Relaxed structures from a DFT study of these cases:
- a Si dangling bond (backed by three Si) with added F near the interface of SiO2 on Si(001)
- a Si dangling bond (backed by three Si) near the interface of SiO2 on Si(001)

They can include metastable forms and reference structures, such as a clean host or a free molecule. Learned potentials proposed many of the starting structures, and made any amorphous part.

A periodic cell (FH5O86Si166), relaxed in r2SCAN:
258
Lattice="12.1738 0 0 0 12.1738 0 -0.3008 0.1299 29.8115" pbc="T T T"
O 0.973 8.321 0.004
O 5.974 6.076 0.1
Si 9.368 11.257 0.111
O 3.819 1.389 0.213
Si 2.469 8.948 0.397
Si 2.267 0.927 0.525
O 10.424 10.095 0.48
Si 4.485 5.555 0.634
Si 11.733 7.678 0.634
Si 7.122 10.572 0.627
Si 5.297 1.925 0.698
Si 7.461 6.623 0.668
Si 11.875 3.919 0.782
Si 9.528 3.284 0.914
O 9.883 0.311 1.018
Si 2.328 10.985 1.67
Si 3.524 7.344 1.824
Si 6.118 0.082 1.924
Si 1.126 2.437 1.941
Si 7.207 8.594 1.931
Si 10.914 9.436 1.924
Si 8.401 4.976 2.046
Si 12.106 5.884 2.014
Si 4.824 3.741 2.068
Si 9.654 1.393 2.228
Si 4.175 11.566 3.143
Si 5.329 8.016 3.242
Si 0.521 10.425 3.16
Si 2.923 3.147 3.315
Si 1.775 6.656 3.272
Si 9.043 9.098 3.33
Si 7.801 0.688 3.442
Si 11.581 1.798 3.445
Si 6.635 4.292 3.419
Si 10.239 5.56 3.396
Si 1.13 8.564 4.55
Si 3.549 1.226 4.562
Si 5.99 6.188 4.649
Si 4.753 9.811 4.629
Si 10.875 3.686 4.701
Si 2.367 4.923 4.726
Si 8.443 10.963 4.674
Si -0.044 12.121 4.718
Si 7.205 2.487 4.792
Si 9.65 7.353 4.767
Si 1.782 0.617 6.019
Si 5.332 1.84 6.025
Si 4.201 5.536 6.046
Si 11.524 7.98 6.022
Si 2.934 9.166 5.979
Si 6.595 10.373 6.016
Si 10.265 11.565 6.045
Si 9.064 3.077 6.084
Si 0.523 4.314 6.05
Si 7.799 6.743 6.066
Si 9.67 1.234 7.402
Si 1.144 2.462 7.371
Si 4.777 3.682 7.387
Si 8.429 4.909 7.418
Si -0.073 6.143 7.395
Si 3.566 7.362 7.384
Si 7.203 8.566 7.416
Si 10.88 9.765 7.421
Si 2.358 10.975 7.386
Si 5.986 12.2 7.383
Si 7.823 0.643 8.738
Si 11.495 1.863 8.747
Si 2.956 3.085 8.745
Si 6.6 4.278 8.764
Si 10.27 5.529 8.753
Si 1.752 6.733 8.754
Si 5.387 7.945 8.774
Si 9.043 9.152 8.775
Si 0.531 10.401 8.762
Si 4.173 11.58 8.753
Si -0.075 0.06 10.122
Si 3.562 1.253 10.098
Si 7.233 2.464 10.119
Si 10.897 3.699 10.111
Si 2.372 4.905 10.117
Si 5.986 6.099 10.138
Si 9.637 7.312 10.14
Si 1.122 8.556 10.099
Si 4.784 9.772 10.123
Si 8.434 11.003 10.106
Si 1.746 0.666 11.488
Si 5.392 1.851 11.452
Si 9.062 3.109 11.471
Si 0.567 4.283 11.478
Si 4.169 5.501 11.527
Si 7.814 6.685 11.514
Si 11.478 7.932 11.464
Si 2.947 9.143 11.45
Si 6.609 10.401 11.469
Si 10.258 11.632 11.462
Si 5.995 0.055 12.835
Si 9.68 1.303 12.828
Si -0.034 6.107 12.818
Si 7.187 8.554 12.796
Si 10.831 9.772 12.776
Si 2.332 10.966 12.777
Si 1.186 2.489 12.898
Si 4.807 3.643 12.856
Si 8.446 4.871 12.925
Si 3.531 7.353 12.862
Si 8.99 9.202 14.129
Si 0.499 10.329 14.099
Si 4.14 11.556 14.141
Si 7.829 0.753 14.167
Si 11.496 1.908 14.22
Si 10.356 5.516 14.195
Si 5.373 7.984 14.176
Si 3.051 3.016 14.293
Si 6.579 4.231 14.287
Si 1.736 6.701 14.26
Si 9.721 7.407 15.446
Si 8.369 11.071 15.445
Si -0.099 12.159 15.428
Si 5.977 6.169 15.501
Si 3.592 1.106 15.636
Si 10.925 3.717 15.647
Si 2.507 4.895 15.61
Si 1.051 8.551 15.57
Si 4.774 9.787 15.563
Si 7.154 2.398 15.756
Si 7.944 6.596 16.664
Si 10.279 11.445 16.732
Si 1.776 0.11 16.817
Si 2.83 9.358 16.834
Si 6.443 10.932 16.789
Si 8.893 3.559 16.9
Si 0.686 4.329 16.936
Si 11.251 8.469 16.9
Si 5.542 1.054 17.005
Si 4.306 5.577 17.029
O 8.293 5.069 17.146
O 10.732 9.965 17.269
O 2.322 10.828 17.337
O 0.406 5.792 17.6
H 4.797 4.353 17.732
H 10.034 0.159 17.9
O 7.848 7.629 17.923
O 1.265 0.776 18.212
O 1.044 3.363 18.207
O 3.066 8.428 18.178
O 6.891 10.166 18.186
O 9.239 3.107 18.439
O 11.35 7.851 18.41
Si 4.144 7.305 18.668
Si 11.72 6.35 18.848
Si 7.03 8.682 18.827
O 10.381 5.471 18.991
O 5.536 8.084 18.974
Si 1.591 2.104 19.057
Si 4.616 1.356 19.205
O 3.204 2.2 19.242
Si 9.68 4.154 19.606
O 4.339 12.029 19.801
O 3.72 6.718 20.146
O 5.631 2.148 20.192
O 0.435 6.328 20.176
O 7.835 8.818 20.218
O 8.411 4.647 20.447
O 0.801 1.987 20.464
O 10.775 3.423 20.506
H 2.147 11.008 20.58
O 6.079 5.73 20.803
Si 3.474 11.399 21.048
O 10.6 0.877 21.137
O 8.012 1.481 21.071
H 2.423 7.958 21.108
O 8.725 11.152 21.123
Si 11.547 2.202 21.194
Si 4.713 6.364 21.402
Si 6.563 2.037 21.51
Si 7.277 4.933 21.536
Si 8.133 9.705 21.538
Si 9.118 0.448 21.646
Si 0.555 6.928 21.668
O 4.226 10.114 21.681
O 1.734 8.026 21.777
O 6.736 3.523 22.128
O 11.336 7.635 22.064
O 3.352 0.367 22.193
O 5.073 7.713 22.202
O 4.017 5.249 22.338
O 6.739 9.83 22.334
O 9.217 9.036 22.512
O 5.873 1.075 22.627
O 0.798 5.652 22.633
Si 5.248 9.272 22.595
O 11.784 2.648 22.73
O 7.784 5.846 22.775
Si 4.348 1.138 23.202
O 3.913 2.688 23.177
O 9.982 4.577 23.201
Si 10.407 8.236 23.225
O 9.031 0.538 23.262
Si 3.891 4.234 23.594
Si 11.007 3.512 23.857
Si 8.968 5.654 23.864
O 9.748 7.043 24.111
Si 1.086 5.3 24.176
O 11.3 9.154 24.224
O 4.988 9.44 24.194
O 2.471 4.503 24.306
O 11.303 0.237 24.454
Si 9.853 0.935 24.588
O 4.261 0.438 24.667
O -0.081 4.321 24.74
O 5.061 4.508 24.688
O 10.098 2.523 24.751
O 1.71 11.983 24.948
O 1.137 6.674 25.008
O 4.83 7.052 25.108
O 8.409 5.106 25.269
Si 5.448 8.507 25.443
O 7.075 8.501 25.591
Si 0.235 12.16 25.594
Si 3.102 12.261 25.744
Si 11.191 9.384 25.834
O 9.067 0.442 25.889
Si 4.967 5.629 25.855
O 9.599 9.435 26.097
O -0.233 10.758 26.298
O 0.337 1.325 26.542
Si 1.127 7.377 26.462
O 2.272 8.523 26.477
O 11.876 8.141 26.634
Si 8.082 9.266 26.614
O 2.932 1.373 26.72
Si 7.764 5.073 26.742
O 6.304 5.761 26.742
O 3.331 10.992 26.713
O 3.705 5.284 26.777
O 7.461 10.75 26.819
O 4.831 8.956 26.877
O 7.457 3.553 27.181
Si 3.335 9.468 27.242
Si 8.283 12.096 27.18
Si 1.582 1.933 27.433
O 1.815 3.543 27.565
O 1.403 6.214 27.569
O 7.272 1.035 27.753
Si 2.49 5.012 27.798
O 8.745 5.866 27.765
O 8.175 8.465 28.014
Si 7.283 2.516 28.398
O 9.33 11.737 28.36
Si 8.742 7.148 28.788
O 3.02 9.373 28.831
O 1.281 1.229 28.867
F -0.25 4.314 29.045
O 5.89 2.611 29.237
H 6.032 10.486 29.196
O 3.152 5.156 29.276
O 10.268 7.424 29.328
O 8.554 2.799 29.351

A periodic cell (FH5O86Si166), relaxed in HSE06:
258
Lattice="12.1738 0 0 0 12.1738 0 -0.3008 0.1299 29.8115" pbc="T T T"
O 0.968 8.323 0.038
O 5.977 6.083 0.131
Si 9.371 11.267 0.136
O 3.823 1.375 0.257
Si 2.464 8.95 0.414
O 10.433 10.118 0.518
Si 2.269 0.922 0.556
Si 4.487 5.559 0.645
Si 5.301 1.917 0.722
Si 7.462 6.628 0.694
Si 11.725 7.685 0.659
Si 7.129 10.573 0.656
Si 11.867 3.917 0.821
O 9.866 0.331 1.032
Si 9.523 3.291 0.955
Si 2.327 10.981 1.696
Si 3.521 7.344 1.837
Si 6.118 0.077 1.952
Si 1.124 2.433 1.967
Si 12.1 5.889 2.036
Si 7.207 8.597 1.956
Si 10.914 9.441 1.95
Si 4.822 3.742 2.078
Si 8.397 4.985 2.076
Si 9.647 1.396 2.255
Si 0.524 10.422 3.184
Si 4.174 11.561 3.163
Si 2.923 3.147 3.328
Si 1.775 6.656 3.286
Si 5.325 8.015 3.256
Si 6.629 4.292 3.436
Si 10.238 5.562 3.419
Si 9.042 9.097 3.352
Si 7.797 0.684 3.467
Si 11.579 1.792 3.464
Si 3.547 1.225 4.572
Si 1.131 8.559 4.565
Si 4.751 9.808 4.645
Si 10.873 3.684 4.712
Si 2.366 4.922 4.737
Si 5.985 6.188 4.661
Si 8.441 10.959 4.693
Si -0.046 12.117 4.736
Si 7.2 2.487 4.807
Si 9.649 7.353 4.786
Si 1.782 0.616 6.027
Si 5.328 1.837 6.034
Si 11.525 7.978 6.034
Si 2.932 9.163 5.991
Si 6.592 10.369 6.027
Si 9.061 3.076 6.092
Si 0.521 4.311 6.057
Si 4.198 5.534 6.055
Si 7.795 6.741 6.075
Si 10.263 11.562 6.059
Si 9.667 1.232 7.406
Si 1.141 2.46 7.375
Si 4.773 3.68 7.391
Si 8.426 4.908 7.422
Si -0.074 6.14 7.399
Si 3.564 7.358 7.391
Si 7.2 8.562 7.423
Si 10.879 9.762 7.429
Si 2.356 10.973 7.391
Si 5.983 12.198 7.388
Si 7.82 0.641 8.738
Si 11.492 1.862 8.746
Si 2.953 3.082 8.745
Si 6.597 4.274 8.763
Si 10.268 5.526 8.752
Si 1.75 6.729 8.755
Si 5.385 7.941 8.777
Si 9.041 9.148 8.777
Si 0.529 10.4 8.764
Si 4.17 11.578 8.754
Si -0.078 0.059 10.118
Si 3.558 1.25 10.095
Si 7.23 2.461 10.115
Si 10.894 3.696 10.107
Si 2.369 4.901 10.114
Si 5.983 6.094 10.135
Si 9.634 7.307 10.136
Si 1.119 8.552 10.094
Si 4.781 9.77 10.119
Si 8.432 11.001 10.102
Si 5.388 1.849 11.444
Si 2.944 9.14 11.441
Si 1.742 0.665 11.481
Si 9.059 3.105 11.463
Si 0.564 4.278 11.47
Si 4.166 5.496 11.518
Si 7.812 6.678 11.506
Si 11.475 7.928 11.455
Si 6.607 10.4 11.459
Si 10.255 11.631 11.454
Si 9.677 1.301 12.817
Si 4.802 3.639 12.846
Si -0.038 6.103 12.803
Si 3.527 7.348 12.847
Si 7.184 8.55 12.778
Si 10.829 9.77 12.761
Si 2.327 10.963 12.761
Si 5.994 12.227 12.823
Si 1.183 2.486 12.89
Si 8.441 4.863 12.915
Si 8.986 9.201 14.105
Si 0.497 10.324 14.082
Si 4.137 11.555 14.118
Si 7.825 0.752 14.154
Si 11.492 1.903 14.206
Si 10.353 5.509 14.177
Si 1.733 6.696 14.24
Si 5.37 7.98 14.153
Si 3.047 3.013 14.282
Si 6.573 4.224 14.274
Si 9.716 7.404 15.415
Si 8.369 11.068 15.423
Si -0.102 12.151 15.409
Si 5.973 6.166 15.477
Si 1.051 8.544 15.548
Si 4.77 9.786 15.53
Si 3.588 1.098 15.614
Si 10.921 3.713 15.63
Si 2.501 4.895 15.593
Si 7.143 2.392 15.743
Si 7.941 6.597 16.633
Si 10.28 11.431 16.71
Si 1.776 0.097 16.793
Si 2.834 9.351 16.806
Si 6.437 10.928 16.755
Si 8.883 3.56 16.877
Si 0.683 4.319 16.92
Si 11.248 8.456 16.868
Si 5.531 1.04 16.987
Si 4.306 5.572 17.003
O 8.289 5.071 17.106
O 10.735 9.951 17.234
O 2.325 10.817 17.304
O 0.4 5.768 17.602
H 4.795 4.344 17.697
H 10.035 0.138 17.882
O 7.848 7.634 17.888
O 3.083 8.417 18.142
O 6.877 10.158 18.149
O 1.269 0.758 18.19
O 1.056 3.336 18.169
O 9.213 3.112 18.418
O 11.338 7.833 18.373
Si 4.154 7.297 18.643
Si 11.703 6.34 18.832
Si 7.032 8.682 18.796
O 5.546 8.069 18.948
Si 1.59 2.085 19.034
O 10.367 5.461 18.978
Si 4.605 1.326 19.199
O 3.2 2.179 19.229
Si 9.666 4.146 19.589
O 4.313 12.011 19.808
O 3.733 6.715 20.123
O 5.635 2.104 20.178
O 0.399 6.332 20.169
O 7.838 8.832 20.182
O 0.786 1.973 20.433
O 8.412 4.64 20.448
O 10.76 3.399 20.472
H 2.13 10.997 20.613
O 6.091 5.74 20.804
O 10.593 0.866 21.136
O 8.005 1.459 21.094
H 2.414 7.944 21.067
O 8.724 11.143 21.136
Si 3.46 11.392 21.068
Si 11.538 2.19 21.17
Si 4.715 6.359 21.386
Si 6.551 2.017 21.506
Si 7.275 4.92 21.532
Si 8.125 9.693 21.52
Si 0.541 6.952 21.649
Si 9.119 0.434 21.661
O 1.712 8.056 21.712
O 4.216 10.115 21.706
O 6.717 3.511 22.097
O 11.332 7.655 22.064
O 3.347 0.365 22.207
O 5.046 7.705 22.201
O 4.022 5.233 22.305
O 6.728 9.804 22.307
O 9.197 9.015 22.495
O 5.859 1.077 22.636
O 0.809 5.689 22.621
Si 5.241 9.258 22.597
O 11.779 2.65 22.699
O 7.776 5.807 22.789
Si 4.337 1.139 23.213
O 3.904 2.688 23.184
O 9.982 4.569 23.204
Si 10.388 8.233 23.221
O 9.049 0.526 23.276
Si 3.892 4.239 23.575
Si 11.017 3.507 23.84
Si 8.966 5.636 23.87
O 9.734 7.033 24.095
Si 1.093 5.314 24.156
O 11.265 9.152 24.229
O 5.007 9.424 24.198
O 2.478 4.524 24.28
O 11.314 0.238 24.477
Si 9.866 0.933 24.6
O 4.251 0.447 24.68
O 10.119 2.519 24.743
O -0.065 4.32 24.706
O 5.06 4.523 24.664
O 1.143 6.673 25.008
O 1.71 11.981 24.97
O 4.828 7.055 25.139
O 8.428 5.099 25.286
Si 5.448 8.508 25.463
O 7.071 8.511 25.628
Si 0.238 12.15 25.618
Si 11.185 9.371 25.84
Si 3.1 12.262 25.763
O 9.081 0.453 25.906
Si 4.969 5.618 25.852
O 9.6 9.416 26.13
O -0.235 10.742 26.301
Si 1.135 7.369 26.461
O 2.271 8.519 26.493
O 0.343 1.303 26.58
O 11.882 8.129 26.627
Si 8.083 9.271 26.644
O 2.933 1.367 26.744
O 6.307 5.74 26.733
O 3.325 10.991 26.727
Si 7.772 5.073 26.754
O 3.716 5.243 26.774
O 7.48 10.762 26.837
O 4.822 8.967 26.888
O 7.47 3.56 27.214
Si 8.302 12.106 27.199
Si 3.326 9.47 27.257
Si 1.587 1.923 27.461
O 1.82 3.533 27.591
O 1.421 6.202 27.559
O 7.297 1.047 27.772
Si 2.503 5.001 27.801
O 8.734 5.885 27.777
O 8.168 8.476 28.046
Si 7.291 2.521 28.427
O 9.336 11.74 28.385
Si 8.737 7.156 28.809
O 3.006 9.377 28.845
O 1.294 1.227 28.897
F -0.268 4.3 29.083
H 6.039 10.488 29.228
O 5.896 2.592 29.261
O 3.168 5.17 29.274
O 8.548 2.821 29.39
O 10.258 7.43 29.358
